Relaxed structures: In0.875Al0.125Sb/In0.75Ga0.25Sb on In0.75Ga0.25Sb(001)

Each layer is strained to the substrate's lattice, and an alloy is one quasirandom cell.

Bulk In0.875Al0.125Sb, strained in its (001) plane (In0.875Al0.125Sb), relaxed in r2SCAN+rVV10:
{"group": "C2", "cell": {"a": 12.846, "b": 12.846, "c": 13.079, "beta": 90.0}, "sites": [["Al", "4c", 0.1232, 0.6252, 0.377], ["In", "4c", 0.1233, 0.6246, 0.8733], ["In", "4c", 0.1245, 0.3768, 0.1267], ["In", "4c", 0.1247, 0.8733, 0.623], ["In", "4c", 0.1253, 0.8733, 0.1271], ["In", "4c", 0.1254, 0.3767, 0.6237], ["In", "4c", 0.1268, 0.1254, 0.8731], ["In", "4c", 0.1269, 0.1246, 0.3771], ["Sb", "2a", 0, 0.2511, 0], ["Sb", "2a", 0, 0.75, 0], ["Sb", "2b", 0, 0.2501, 0.5], ["Sb", "2b", 0, 0.7407, 0.5], ["Sb", "4c", 0.0006, 0.9997, 0.2518], ["Sb", "4c", 0.0047, 0.5049, 0.2561], ["Sb", "4c", 0.2446, 0.7458, 0.2578], ["Sb", "4c", 0.2451, 0.5045, 0.494], ["Sb", "4c", 0.2495, 0.4994, 0.9984], ["Sb", "4c", 0.25, 0.7499, 0.7499]]}

A superlattice of the two layers (3 Al, 5 Ga, 40 In and 48 Sb atoms), relaxed in r2SCAN:
96
Lattice="9.0835 0 0 0 9.0835 0 0 0 38.8837" pbc="T T T"
In 0.006 9.082 0.797
In 0.006 4.542 0.852
Al 4.534 4.543 0.859
In 4.534 9.083 0.851
Sb 2.354 4.533 2.423
Sb 6.729 4.542 2.4
Sb 2.255 0.01 2.483
Sb 6.827 0 2.461
In 2.281 2.288 4.131
In 6.805 2.289 4.09
In 2.28 6.797 4.092
In 6.804 6.796 4.083
Sb 4.546 6.815 5.741
Sb 9.08 6.803 5.728
Sb 4.563 2.269 5.777
Sb 9.064 2.28 5.763
In 4.566 4.558 7.403
In 9.059 4.558 7.406
In 4.565 9.067 7.408
In 9.059 9.067 7.407
Sb 2.28 0.001 9.029
Sb 2.272 4.543 9.012
Sb 6.812 4.631 9.097
Sb 6.802 8.994 9.114
In 2.291 2.281 10.666
In 6.796 2.279 10.659
In 2.288 6.804 10.668
Al 6.797 6.802 10.667
Sb 8.997 6.821 12.196
Sb 0 2.261 12.278
Sb 4.547 2.353 12.346
Sb 4.63 6.733 12.264
Al 4.561 4.563 13.858
In 9.07 4.563 13.87
In 4.559 9.063 13.876
In 9.067 9.06 13.906
Sb 6.725 4.547 15.436
Sb 2.363 4.564 15.397
Sb 2.288 9.066 15.524
Sb 6.796 9.081 15.565
In 2.307 2.315 17.106
In 6.78 2.315 17.149
In 2.307 6.771 17.142
In 6.779 6.77 17.158
Sb 0.015 2.294 18.741
Sb 4.53 2.374 18.839
Sb 0.007 6.792 18.752
Sb 4.538 6.712 18.851
In 0.007 0.002 20.384
In 4.537 0.001 20.379
In 0.008 4.542 20.427
Ga 4.538 4.541 20.395
Sb 6.701 4.543 21.95
Sb 2.386 4.552 21.972
Sb 2.285 9.072 22.041
Sb 6.8 9.082 22.02
In 2.337 2.288 23.642
In 6.75 2.289 23.636
In 6.753 6.794 23.646
In 2.339 6.794 23.688
Sb -0.001 2.282 25.188
Sb 9.067 6.804 25.231
Sb 4.546 2.268 25.39
Sb 4.571 6.815 25.431
Ga 4.562 0.02 26.875
In 9.059 0.021 26.856
Ga 4.563 4.522 26.865
In 9.059 4.523 26.853
Sb 2.37 0.002 28.376
Sb 2.361 4.539 28.352
Sb 6.72 4.452 28.439
Sb 6.708 0.094 28.463
In 2.315 2.284 30.014
Ga 6.748 2.288 30.009
In 2.33 6.799 30.011
In 6.759 6.802 30.008
Sb 8.98 2.263 31.49
Sb 4.629 2.354 31.638
Sb 0.001 6.824 31.579
Sb 4.547 6.723 31.729
In 4.561 0.021 33.233
In 9.06 0.026 33.215
Ga 4.565 4.516 33.212
In 9.066 4.518 33.177
Sb 2.362 4.513 34.719
Sb 6.726 4.536 34.765
Sb 2.275 0.019 34.851
Sb 6.805 0.002 34.899
In 2.311 6.766 36.424
In 2.311 2.31 36.467
In 6.774 2.312 36.485
In 6.776 6.768 36.477
Sb 0.006 2.296 38.066
Sb 0.017 6.785 38.052
Sb 4.536 2.364 38.187
Sb 4.527 6.717 38.172
